Relaxed point defects in Ga2BiP (I-42d)

Each is one defect in a periodic cell, named by the atoms that it adds and removes. Nearby atoms may have rearranged, and its site needn't be the most stable one. Unless it was free, the lattice is the bulk crystal's, which may come from another functional.

One Ga vacancy (Bi16Ga31P16), relaxed in r2SCAN+rVV10:
63
Lattice="-11.7549 0 0 0 -11.7549 0 17.6323 17.6323 11.5771" pbc="T T T"
Bi -5.936 -11.738 0.01
P -8.948 -8.903 0.016
P -2.963 -8.8 0.005
Bi -5.893 -5.887 0.019
P -2.924 -2.915 0.003
P -8.822 -2.911 0.052
Bi 0.171 0.294 0.261
Ga -7.711 -7.429 1.369
Ga -4.103 -4.408 1.447
Ga 1.703 -4.408 1.447
Ga -1.704 -1.381 1.383
Ga -4.155 1.469 1.447
Ga -1.704 -7.435 1.511
Ga -7.711 -1.387 1.526
Bi 0.171 2.645 2.633
P 2.933 -5.905 2.842
P -2.924 -5.901 2.891
Bi -5.893 -2.929 2.875
Bi -0.018 -2.907 2.899
P -2.963 -0.016 2.89
P 2.807 0.087 2.879
Bi -5.936 2.922 2.884
Ga -1.46 -4.697 4.33
Ga 4.393 -4.707 4.31
Ga 1.506 -1.18 4.346
Ga 4.356 1.11 4.316
Ga -1.43 1.177 4.265
Ga 1.502 4.59 4.256
Ga -4.433 4.676 4.307
Ga -4.424 -1.192 4.354
Bi -2.912 2.942 5.728
P 0.014 5.806 5.735
P -0.012 -0.012 5.785
P 5.878 0.021 5.809
Bi 2.948 2.907 5.794
P 5.869 5.874 5.772
Bi 2.936 8.785 5.79
Bi 8.814 8.806 5.789
Ga 1.163 1.464 7.237
Ga 7.084 1.518 7.241
Ga 10.562 4.385 7.22
Ga 1.206 7.298 7.231
Ga 7.04 7.352 7.234
Ga 4.682 10.284 7.228
Ga 10.559 10.287 7.243
Ga 4.685 4.431 7.251
P 11.747 2.942 8.699
P 5.892 3.011 8.737
Bi 2.965 5.874 8.744
Bi 8.825 5.909 8.677
P 5.865 8.828 8.686
P 11.755 8.795 8.662
Bi 2.936 11.765 8.683
Bi 8.813 11.786 8.681
Ga 7.383 9.997 10.125
Ga 13.208 10.008 10.117
Ga 4.417 13.513 10.141
Ga 13.199 4.14 10.164
Ga 7.379 4.226 10.215
Ga 4.447 7.639 10.207
Ga 10.234 7.706 10.155
Ga 10.271 13.523 10.161
Bi 17.615 11.723 11.572

One interstitial H atom (Bi12Ga24HP12, charge +1), loosely relaxed in r2SCAN+rVV10:
49
Lattice="2.9387 -8.8161 -5.7886 2.9387 8.8161 -5.7886 8.8161 -2.9387 5.7886" pbc="T T T"
Bi 5.771 -2.936 -8.757
Ga 7.709 -1.532 -7.657
Ga 4.353 1.249 -7.264
Ga 4.384 -4.686 -7.208
H 6.765 -0.439 -6.259
P 5.871 -5.864 -5.805
Bi 8.799 2.945 -5.768
Bi 8.851 -2.943 -5.712
P 5.686 0.165 -5.593
Ga 4.67 -7.328 -4.375
Ga 12.882 -4.31 -4.381
Ga 4.681 4.455 -4.368
Ga 7.017 -4.405 -4.33
Ga 4.613 -1.485 -4.266
Ga 10.571 -1.358 -4.341
Ga 7.038 1.577 -4.229
P 5.986 -8.757 -3.015
Bi 2.954 -5.867 -2.894
Bi 8.804 -5.838 -2.886
P 5.867 -2.925 -2.887
P 11.709 -2.88 -2.914
Bi 2.897 0.035 -2.859
Bi 8.802 0.043 -2.869
P 5.843 3.048 -2.854
Ga 10.294 -9.97 -1.477
Ga 7.354 -1.747 -1.453
Ga 4.409 1.789 -1.452
Ga 7.345 -7.602 -1.428
Ga 4.413 -4.122 -1.435
Ga 10.279 -4.082 -1.45
Ga 1.448 -1.748 -1.434
Ga 10.293 1.792 -1.44
Ga 7.357 4.165 -1.417
Bi 11.742 -11.728 -0.024
P 8.837 -8.789 -0.03
Bi 11.735 -5.852 -0.005
P 2.947 -2.917 -0.023
P 8.811 -2.926 -0.005
Bi 11.736 0.035 0.002
Bi 5.932 0.054 -0.05
P 8.821 2.968 -0.009
Ga 7.635 -4.395 1.447
Ga 4.214 -1.454 1.36
Ga 9.984 -1.448 1.446
Ga 10.002 -7.34 1.455
Ga 7.631 1.526 1.455
P 8.816 -5.865 2.883
Bi 5.89 -2.924 2.886
P 8.814 0.039 2.873

One interstitial H atom (Bi12Ga24HP12, charge -1), loosely relaxed in r2SCAN+rVV10:
49
Lattice="2.9387 -8.8161 -5.7886 2.9387 8.8161 -5.7886 8.8161 -2.9387 5.7886" pbc="T T T"
Bi 5.883 -2.958 -8.703
Ga 7.318 -1.147 -7.288
Ga 4.399 -4.693 -7.224
Ga 4.382 1.204 -7.246
P 5.87 -5.847 -5.775
Bi 2.966 -2.912 -5.775
Bi 8.775 -2.835 -5.778
P 5.858 0.004 -5.826
Ga 4.691 -7.342 -4.357
Ga 7.084 1.467 -4.422
Ga 4.675 4.413 -4.415
Ga 7.046 -4.364 -4.332
Ga 12.939 -4.414 -4.348
Ga 4.664 -1.396 -4.287
Ga 10.58 -1.421 -4.34
P 5.887 2.937 -3.041
P 5.887 -8.809 -2.926
Bi 2.933 -5.872 -2.906
Bi 8.837 -5.88 -2.943
P 5.864 -2.916 -2.896
P 11.744 -2.934 -2.919
Bi 8.799 0.014 -2.901
Bi 3.036 0.12 -2.746
Bi 8.722 5.746 -2.712
Ga 10.256 -10.025 -1.493
Ga 7.355 -7.61 -1.47
Ga 10.287 -4.14 -1.454
Ga 1.494 -1.723 -1.496
Ga 10.3 1.769 -1.481
Ga 4.408 -4.121 -1.45
Ga 7.364 -1.784 -1.437
Ga 4.7 1.961 -1.211
Ga 7.028 3.872 -1.171
H 5.871 2.924 -0.262
P 8.829 -8.803 -0.032
Bi 5.916 -5.851 -0.016
P 8.838 -2.956 0.002
P 2.933 -2.93 -0.031
Bi 11.71 -0.01 -0.012
P 8.84 2.891 0.005
Bi 5.893 -0.111 0.055
Ga 10.005 -7.331 1.425
Ga 7.664 1.406 1.439
Ga 7.595 -4.331 1.503
Ga 4.142 -1.568 1.527
Ga 10.031 -1.535 1.507
P 8.824 -5.857 2.863
P 8.832 -0.025 2.904
Bi 8.812 -2.937 5.768

One interstitial Mg atom (Bi12Ga24MgP12), loosely relaxed in r2SCAN+rVV10:
49
Lattice="2.9387 -8.8161 -5.7886 2.9387 8.8161 -5.7886 8.8161 -2.9387 5.7886" pbc="T T T"
Bi 5.961 -3.006 -8.666
P 8.806 -0.043 -8.689
Bi 5.865 2.88 -8.693
Ga 4.372 1.121 -7.256
Ga 4.468 -4.798 -7.205
Ga 7.37 -1.207 -7.223
P 5.916 -5.914 -5.759
Bi 8.807 -2.968 -5.764
P 5.891 -0.015 -5.818
Bi 8.806 2.919 -5.79
P 5.866 5.839 -5.823
Ga 13.06 -4.407 -4.368
Ga 4.689 -1.515 -4.441
Ga 10.606 -1.504 -4.363
Ga 4.724 4.366 -4.352
Ga 4.712 -7.377 -4.332
Ga 6.996 -4.378 -4.306
Ga 7.08 1.433 -4.325
Ga 11.489 -6.348 -3.261
Bi 8.727 -6.003 -3.116
P 11.74 -3.002 -2.935
P 5.804 -2.934 -2.92
Bi 3.051 -0.053 -2.883
Bi 8.818 -0.064 -2.889
P 5.892 2.904 -2.904
Bi 8.804 5.865 -2.899
Ga 10.096 -4.173 -1.566
Ga 10.383 1.847 -1.63
Ga 10.28 -9.99 -1.489
Ga 7.335 -7.622 -1.464
Ga 4.384 -4.17 -1.466
Ga 1.483 -1.759 -1.473
Ga 7.347 4.106 -1.451
Ga 4.45 1.741 -1.419
Ga 7.125 -1.719 -1.35
Bi 11.719 -5.883 -0.111
Bi 0.046 0.035 -0.054
P 8.944 2.969 -0.131
P 8.814 -8.824 -0.031
P 8.756 -2.915 -0.049
Bi 11.761 -0.002 -0.043
Bi 5.836 0.122 0.215
Mg 8.631 0.477 0.295
Ga 10.069 -7.389 1.387
Ga 7.615 -4.389 1.411
Ga 4.09 -1.53 1.443
Ga 10.077 -1.637 1.504
P 8.922 -5.848 2.756
P 8.88 -0.06 2.86

One interstitial Mg atom (Bi12Ga24MgP12, charge +1, atomic moments summing to 0.6 μB), loosely relaxed in r2SCAN+rVV10:
49
Lattice="2.9387 -8.8161 -5.7886 2.9387 8.8161 -5.7886 8.8161 -2.9387 5.7886" pbc="T T T"
Bi 5.921 -2.991 -8.681
P 8.805 -0.062 -8.71
Bi 5.875 2.903 -8.709
Ga 4.389 1.135 -7.275
Ga 4.481 -4.779 -7.212
Ga 7.354 -1.202 -7.236
P 5.911 -5.908 -5.756
Bi 8.826 -2.958 -5.799
P 5.885 -0.01 -5.827
Bi 2.971 2.936 -5.831
Ga 7.049 -4.373 -4.351
Ga 12.983 -4.415 -4.357
Ga 4.692 -1.511 -4.435
Ga 10.588 -1.495 -4.357
Ga 7.054 1.465 -4.355
Ga 4.725 4.395 -4.354
Ga 4.71 -7.371 -4.329
Ga 11.323 -6.501 -3.425
Bi 8.7 -5.898 -2.886
P 11.723 -2.978 -2.926
P 5.844 -2.935 -2.926
Bi 8.798 -0.032 -2.928
P 5.877 2.918 -2.91
Bi 8.814 5.841 -2.908
Bi 3.064 -0.067 -2.839
Ga 10.395 1.819 -1.625
Ga 10.283 -10.031 -1.475
Ga 4.408 -4.163 -1.484
Ga 10.14 -4.074 -1.49
Ga 1.48 -1.778 -1.462
Ga 7.344 4.093 -1.461
Ga 7.299 -7.717 -1.422
Ga 7.125 -1.677 -1.363
Ga 4.458 1.751 -1.406
Bi 11.727 -5.865 -0.136
P 8.909 2.926 -0.117
P 8.826 -8.848 -0.025
Bi 5.889 -5.89 -0.019
P 2.947 -2.982 -0.046
P 8.757 -2.856 -0.015
Bi 0.04 -0.003 -0.026
Mg 8.681 0.346 0.197
Bi 5.849 0.157 0.259
Ga 10.071 -7.374 1.365
Ga 7.638 -4.386 1.408
Ga 4.109 -1.541 1.429
Ga 10.125 -1.619 1.535
P 8.923 -5.853 2.759
P 8.889 -0.058 2.892

One interstitial Mg atom (Bi32Ga64MgP32, charge +2), relaxed in r2SCAN+rVV10:
129
Lattice="0 -11.7549 -11.5771 -11.7549 0 -11.5771 11.7549 0 -11.5771" pbc="T T T"
P -2.933 -11.742 -31.809
Ga -1.437 -10.559 -30.391
P 0.006 -11.744 -28.919
Bi -2.934 -8.821 -28.949
Ga -4.694 -10.275 -27.497
Ga 1.222 -10.283 -27.504
Ga -1.159 -7.368 -27.513
P 0.013 -8.843 -26.062
P -5.877 -8.82 -26.041
Ga 1.669 -7.787 -24.758
Ga -1.501 -4.131 -24.693
Ga -7.364 -9.999 -24.606
Ga -1.464 -10.023 -24.616
Ga 4.448 -10.027 -24.614
Ga -4.382 -7.654 -24.616
Bi 0.128 -5.987 -23.354
P -2.931 -8.842 -23.166
P 2.99 -8.857 -23.133
P -8.821 -8.833 -23.139
P 8.825 -8.819 -23.135
P 2.933 -2.948 -23.135
Ga -1.712 -7.398 -21.75
Ga -10 -10.306 -21.701
Ga -4.113 -10.318 -21.722
Ga 1.757 -10.315 -21.719
Ga 7.643 -10.29 -21.701
Ga -7.653 -7.343 -21.713
Ga 4.142 -7.334 -21.713
Ga -4.331 -4.423 -21.709
Mg -1.476 -4.416 -21.713
Ga 1.739 -4.43 -21.715
Ga -1.722 -1.412 -21.675
P -8.761 -11.733 -20.262
Bi -5.859 -8.807 -20.309
Bi 0.03 -8.819 -20.257
Bi 5.879 -8.824 -20.258
P -8.81 -5.88 -20.254
P -2.954 -5.898 -20.275
P 2.938 -5.881 -20.265
P 8.825 -5.882 -20.251
Bi 0.127 -2.842 -20.092
Ga -7.281 -10.551 -18.82
Ga -1.451 -10.58 -18.83
Ga 4.419 -10.579 -18.812
Ga -10.279 -7.064 -18.816
Ga -4.441 -7.104 -18.774
Ga 1.48 -7.057 -18.807
Ga 7.346 -7.064 -18.817
Ga -7.352 -4.712 -18.795
Ga 4.435 -4.701 -18.843
Ga -4.407 -1.163 -18.797
Ga -1.471 -4.685 -18.728
Ga 1.646 -1.051 -18.659
Bi -8.793 -8.82 -17.39
Bi -2.904 -8.824 -17.372
Bi 2.943 -8.823 -17.367
P -11.744 -5.886 -17.364
P -5.87 -5.87 -17.351
P 5.876 -5.886 -17.367
P 0.014 -5.895 -17.344
Bi 2.985 -2.977 -17.335
Bi -2.959 -2.922 -17.34
P -5.881 -0.002 -17.345
Ga 7.06 -4.396 -15.951
Ga -4.674 -10.277 -15.929
Ga 1.181 -10.279 -15.919
Ga -7.027 -7.385 -15.937
Ga -1.173 -7.365 -15.9
Ga 4.7 -7.36 -15.922
Ga -10.576 -4.405 -15.934
Ga -4.702 -4.406 -15.892
Ga 1.177 -4.402 -15.908
Ga -7.058 -1.492 -15.914
Ga -1.165 -1.483 -15.908
Ga 4.728 -1.471 -15.92
Bi -2.906 -11.75 -14.494
P -5.849 -8.825 -14.468
P 0.009 -8.827 -14.451
Bi -8.771 -5.86 -14.528
Bi -2.928 -5.879 -14.474
Bi 2.937 -5.89 -14.49
Bi 8.801 -5.905 -14.519
P 5.885 -2.955 -14.476
P -11.74 -2.935 -14.477
P 0.012 -2.938 -14.458
Bi -2.939 -0.005 -14.488
Bi 2.966 -0.01 -14.482
P -5.881 -2.94 -14.448
Ga 4.374 -4.108 -13.054
Ga 7.335 -1.718 -13.081
Ga -1.477 -9.999 -13.011
Ga -4.377 -7.644 -13.03
Ga 1.489 -7.641 -13.022
Ga -7.35 -4.129 -13.004
Ga -1.475 -4.118 -13.025
Ga -10.253 -1.768 -13.035
Ga -4.385 -1.761 -13.024
Ga 1.504 -1.76 -13.034
Bi 5.822 -5.919 -11.657
Bi -5.859 -5.888 -11.593
Bi 0.009 -5.879 -11.596
P -2.934 -2.945 -11.565
P 2.943 -2.946 -11.567
P 8.786 -2.926 -11.557
Bi -11.732 -0.012 -11.604
Bi -5.878 -0.001 -11.603
Bi 0.011 -0.015 -11.597
Bi 5.896 -0.015 -11.56
Ga -1.746 -7.33 -10.135
Ga -4.114 -4.428 -10.132
Ga 1.761 -4.427 -10.134
Ga -7.614 -1.472 -10.137
Ga -1.745 -1.467 -10.137
Ga 4.106 -1.459 -10.138
Bi 0.011 -8.811 -8.695
Bi -5.86 -2.939 -8.695
Bi 0.009 -2.944 -8.693
P -2.926 -0.005 -8.685
P 2.94 -0.002 -8.673
Bi 5.826 -2.898 -8.627
Ga -1.446 -4.701 -7.243
Ga -4.406 -1.179 -7.243
Ga 1.459 -1.188 -7.241
Bi -2.929 -2.943 -5.814
Bi 2.937 -2.938 -5.792
P -5.852 0.001 -5.783
P 0.004 -0.001 -5.786
Ga -1.177 -1.489 -4.363
Bi 2.942 -0.002 -2.908

One interstitial Al atom (AlBi12Ga24P12, charge +1), relaxed in r2SCAN+rVV10:
49
Lattice="2.9387 -8.8161 -5.7886 2.9387 8.8161 -5.7886 8.8161 -2.9387 5.7886" pbc="T T T"
Bi 5.874 -0.017 -11.544
Bi 5.854 -2.986 -8.712
P 8.779 -0.009 -8.701
Ga 7.249 -1.163 -7.301
Ga 4.432 -4.709 -7.194
Ga 4.393 1.213 -7.247
P 5.922 -5.888 -5.783
Bi 2.961 -2.966 -5.767
Bi 8.814 -2.837 -5.837
P 5.849 0.016 -5.82
Al 8.851 -5.852 -5.575
Ga 4.695 -1.443 -4.355
Ga 7.056 1.467 -4.386
Ga 4.689 4.399 -4.384
Ga 4.694 -7.323 -4.344
Ga 12.915 -4.441 -4.34
Ga 7.035 -4.334 -4.259
Ga 10.58 -1.442 -4.325
P 5.899 2.948 -2.961
Bi 2.942 -5.861 -2.899
P 5.847 -2.874 -2.869
P 11.775 -2.921 -2.929
Bi 2.913 -0.032 -2.923
Bi 8.813 0.022 -2.913
Bi 8.804 -5.874 -2.686
Ga 7.408 4.207 -1.573
Ga 4.395 -4.105 -1.451
Ga 7.417 -1.78 -1.471
Ga 4.413 1.713 -1.534
Ga 10.298 -10.025 -1.404
Ga 7.261 -7.708 -1.384
Ga 10.4 -4.072 -1.409
Ga 1.446 -1.749 -1.437
Ga 10.272 1.763 -1.44
P 8.823 -8.82 -0.004
Bi 5.871 -5.858 -0.011
P 8.857 -2.954 -0.028
P 2.924 -2.939 -0.02
Bi 5.879 -0.087 -0.021
Bi 11.726 -0.003 -0.012
P 8.769 2.922 -0.01
Ga 7.667 -4.415 1.404
Ga 9.981 -7.34 1.467
Ga 4.074 -1.48 1.451
Ga 9.995 -1.488 1.452
Ga 7.654 1.388 1.556
Bi 5.944 -2.879 2.813
P 8.8 -5.861 2.893
P 8.859 -0.06 2.951

One interstitial Al atom (AlBi32Ga64P32, charge +3), relaxed in r2SCAN+rVV10:
129
Lattice="0 -11.7549 -11.5771 -11.7549 0 -11.5771 11.7549 0 -11.5771" pbc="T T T"
P -2.929 -11.738 -31.809
Ga -1.439 -10.541 -30.398
P -5.882 -11.751 -28.927
P -0.005 -11.74 -28.929
Ga -4.693 -10.27 -27.504
Ga 1.224 -10.283 -27.511
Ga -1.154 -7.365 -27.524
P 0.005 -8.846 -26.068
P -5.876 -8.817 -26.047
Ga 1.661 -7.809 -24.763
Ga -1.483 -4.113 -24.725
Ga -7.36 -9.995 -24.61
Ga -1.466 -10.034 -24.623
Ga 4.443 -10.029 -24.625
Ga -4.377 -7.655 -24.627
Bi 0.128 -5.911 -23.312
Bi -5.867 -11.746 -23.191
P -2.923 -8.833 -23.181
P 2.987 -8.856 -23.133
P -8.82 -8.829 -23.147
P -2.928 -2.94 -23.121
Ga -10 -10.294 -21.705
Ga -4.102 -10.314 -21.733
Ga 1.755 -10.322 -21.729
Ga 7.653 -10.28 -21.704
Ga -1.717 -7.417 -21.732
Ga -7.659 -7.34 -21.717
Ga 4.16 -7.341 -21.722
Ga -4.379 -4.416 -21.71
Al -1.571 -4.421 -21.71
Ga 1.817 -4.426 -21.722
Ga -1.718 -1.38 -21.7
P 2.936 -11.753 -20.253
P -8.77 -11.732 -20.27
Bi -5.862 -8.81 -20.324
Bi 0.051 -8.813 -20.253
Bi 5.886 -8.827 -20.261
P -2.942 -5.884 -20.3
P 2.969 -5.892 -20.263
Bi 0.118 -2.909 -20.15
Ga 4.464 -4.703 -18.85
Ga -1.456 -10.575 -18.846
Ga 4.42 -10.576 -18.821
Ga -7.289 -10.548 -18.821
Ga -10.288 -7.059 -18.832
Ga -4.469 -7.11 -18.759
Ga 1.499 -7.053 -18.808
Ga 7.35 -7.06 -18.829
Ga -7.365 -4.715 -18.798
Ga -4.405 -1.151 -18.8
Ga -1.468 -4.702 -18.717
Ga 1.649 -1.029 -18.65
P -5.854 -11.752 -17.37
P 0.007 -11.742 -17.381
Bi -8.802 -8.812 -17.4
Bi -2.898 -8.82 -17.374
Bi 2.951 -8.825 -17.37
Bi 8.817 -8.812 -17.376
P 5.891 -5.886 -17.366
Bi 2.969 -2.992 -17.36
P -5.89 -5.864 -17.34
P 0.025 -5.907 -17.346
Bi -2.959 -2.918 -17.349
Ga -10.579 -4.4 -15.957
Ga 7.068 -4.386 -15.956
Ga -4.681 -10.275 -15.935
Ga 1.18 -10.275 -15.929
Ga -7.048 -7.386 -15.925
Ga -1.169 -7.365 -15.897
Ga 4.705 -7.357 -15.931
Ga -4.696 -4.409 -15.896
Ga 1.171 -4.404 -15.906
Ga -7.054 -1.486 -15.918
Ga -1.166 -1.482 -15.911
Ga 4.71 -1.464 -15.942
Bi -2.901 -11.752 -14.5
Bi 2.947 -11.747 -14.495
P -5.851 -8.823 -14.47
P 0.008 -8.831 -14.455
Bi -2.926 -5.878 -14.476
Bi 2.935 -5.896 -14.496
Bi 8.807 -5.904 -14.525
Bi -8.796 -5.847 -14.51
P 5.868 -2.954 -14.495
P -5.875 -2.937 -14.459
P 0.006 -2.938 -14.463
Bi -2.947 -0.009 -14.496
Bi 2.957 -0.015 -14.483
Ga 4.362 -4.103 -13.066
Ga -10.235 -1.772 -13.053
Ga 7.314 -1.716 -13.098
Ga -1.476 -9.996 -13.012
Ga -4.376 -7.642 -13.035
Ga 1.482 -7.641 -13.024
Ga -7.329 -4.128 -13.008
Ga -1.475 -4.118 -13.027
Ga -4.385 -1.763 -13.028
Ga 1.491 -1.761 -13.034
Bi 5.811 -5.926 -11.681
P -2.927 -8.814 -11.565
Bi -5.849 -5.887 -11.595
Bi 0.007 -5.876 -11.603
P -8.791 -2.93 -11.57
P -2.933 -2.943 -11.573
P 2.937 -2.944 -11.574
Bi -11.709 -0.008 -11.625
Bi 0.003 -0.018 -11.598
Bi 5.898 -0.011 -11.552
Ga -1.747 -7.321 -10.146
Ga -4.107 -4.424 -10.14
Ga 1.753 -4.423 -10.143
Ga -7.596 -1.456 -10.14
Ga -1.75 -1.471 -10.141
Ga 4.092 -1.452 -10.148
Bi 0.006 -8.804 -8.708
P -2.931 -5.879 -8.684
P 2.94 -5.874 -8.687
Bi -5.851 -2.935 -8.705
Bi 0.004 -2.944 -8.702
P -2.925 -0.002 -8.695
Bi 5.807 -2.878 -8.613
Ga -1.448 -4.7 -7.258
Ga -4.402 -1.176 -7.252
Ga 1.452 -1.187 -7.254
P 0.007 -5.883 -5.8
Bi -2.924 -2.939 -5.828
Bi 2.939 -2.926 -5.8
Ga -1.173 -1.476 -4.388
P 0.027 -2.916 -2.925

One interstitial Al atom (AlBi32Ga64P32, charge +2, atomic moments summing to 0.6 μB), relaxed in r2SCAN+rVV10:
129
Lattice="0 -11.7549 -11.5771 -11.7549 0 -11.5771 11.7549 0 -11.5771" pbc="T T T"
P -2.929 -11.714 -31.794
Ga -1.436 -10.529 -30.373
P -5.881 -11.734 -28.914
P 0.009 -11.722 -28.912
Ga -4.694 -10.253 -27.488
Ga 1.215 -10.257 -27.496
Ga -1.162 -7.349 -27.501
Bi -2.943 -11.743 -26.056
Bi 2.957 -11.73 -26.03
P 0.006 -8.825 -26.047
Ga 1.662 -7.774 -24.746
Ga -1.5 -4.118 -24.696
Ga -7.369 -9.986 -24.598
Ga -1.466 -10.014 -24.601
Ga 4.455 -9.998 -24.585
Ga -4.393 -7.643 -24.608
Bi 0.12 -5.949 -23.321
Bi 0.004 -11.752 -23.151
Bi -5.881 -11.741 -23.175
P -2.943 -8.832 -23.162
Bi 5.91 -11.751 -23.119
P 2.987 -8.829 -23.111
P -2.941 -2.941 -23.101
P 2.941 -2.919 -23.125
Ga -10.003 -10.276 -21.689
Ga -4.122 -10.307 -21.716
Ga 1.755 -10.294 -21.704
Ga 7.649 -10.257 -21.684
Ga -1.727 -7.394 -21.737
Ga -7.67 -7.335 -21.699
Ga 4.145 -7.306 -21.695
Ga -4.363 -4.412 -21.702
Al -1.53 -4.409 -21.708
Ga 1.765 -4.41 -21.704
Ga -1.724 -1.386 -21.67
Bi -5.874 -8.801 -20.295
P -2.936 -5.852 -20.29
P -8.769 -11.704 -20.249
P -2.935 -11.74 -20.248
P 2.934 -11.734 -20.236
Bi 0.027 -8.801 -20.239
Bi 5.88 -8.798 -20.242
P 2.944 -5.861 -20.241
Bi 0.113 -2.848 -20.113
Ga -1.465 -10.558 -18.812
Ga 4.418 -10.557 -18.802
Ga -7.296 -10.537 -18.802
Ga -4.456 -7.081 -18.789
Ga -10.292 -7.04 -18.809
Ga 1.475 -7.036 -18.794
Ga 7.341 -7.032 -18.805
Ga -7.362 -4.697 -18.777
Ga 4.435 -4.668 -18.822
Ga -4.404 -1.138 -18.787
Ga -1.474 -4.671 -18.723
Ga 1.632 -1.026 -18.67
P 0.003 -11.728 -17.356
Bi -8.8 -8.791 -17.378
Bi -2.916 -8.792 -17.361
Bi 2.941 -8.803 -17.362
Bi 8.815 -8.792 -17.362
P 5.875 -5.857 -17.351
P -5.86 -11.734 -17.343
P -5.874 -5.853 -17.337
P 0.012 -5.874 -17.329
Bi -2.953 -2.897 -17.329
Bi 2.967 -2.939 -17.332
Ga 1.18 -10.254 -15.913
Ga -4.683 -10.25 -15.915
Ga -7.035 -7.358 -15.914
Ga -1.178 -7.34 -15.883
Ga 4.697 -7.341 -15.92
Ga -10.583 -4.377 -15.929
Ga -4.699 -4.387 -15.887
Ga 1.177 -4.376 -15.899
Ga 7.051 -4.362 -15.936
Ga -7.054 -1.469 -15.904
Ga -1.161 -1.455 -15.898
Ga 4.708 -1.441 -15.902
Bi -2.909 -11.728 -14.481
Bi 2.939 -11.737 -14.482
P 5.868 -8.804 -14.459
Bi 2.931 -5.874 -14.486
Bi 8.788 -5.891 -14.515
Bi -8.787 -5.832 -14.503
Bi -2.923 -5.845 -14.455
P 5.871 -2.926 -14.462
P -5.848 -8.797 -14.447
P 0.005 -8.807 -14.443
P -5.877 -2.922 -14.442
P 0.012 -2.912 -14.447
Ga 4.356 -4.085 -13.05
Ga 7.343 -1.715 -13.064
Ga -1.476 -9.976 -13.001
Ga -4.37 -7.613 -13.013
Ga 1.479 -7.618 -13.013
Ga -7.342 -4.105 -12.991
Ga -1.467 -4.087 -13.009
Ga -10.252 -1.75 -13.028
Ga -4.385 -1.745 -13.014
Ga 1.494 -1.733 -13.015
Bi 5.793 -5.912 -11.657
Bi 0.028 -11.743 -11.593
P 2.925 -8.814 -11.561
Bi -5.853 -5.861 -11.574
Bi 0.005 -5.855 -11.585
P -2.932 -2.92 -11.553
P 2.939 -2.918 -11.553
P -2.924 -8.792 -11.545
Ga -1.745 -7.3 -10.122
Ga -4.109 -4.398 -10.118
Ga 1.752 -4.402 -10.128
Ga -7.618 -1.44 -10.122
Ga -1.753 -1.446 -10.118
Ga 4.105 -1.429 -10.126
Bi 0.004 -8.786 -8.685
P -2.934 -5.857 -8.662
P 2.936 -5.857 -8.668
Bi -5.864 -2.916 -8.686
Bi 0 -2.927 -8.687
Bi 5.815 -2.873 -8.604
Ga -1.452 -4.68 -7.234
Ga -4.414 -1.161 -7.231
Ga 1.447 -1.168 -7.235
P 0.002 -5.863 -5.775
Bi -2.934 -2.922 -5.806
Bi 2.935 -2.911 -5.782
Ga -1.179 -1.463 -4.363
P 0.011 -2.907 -2.895
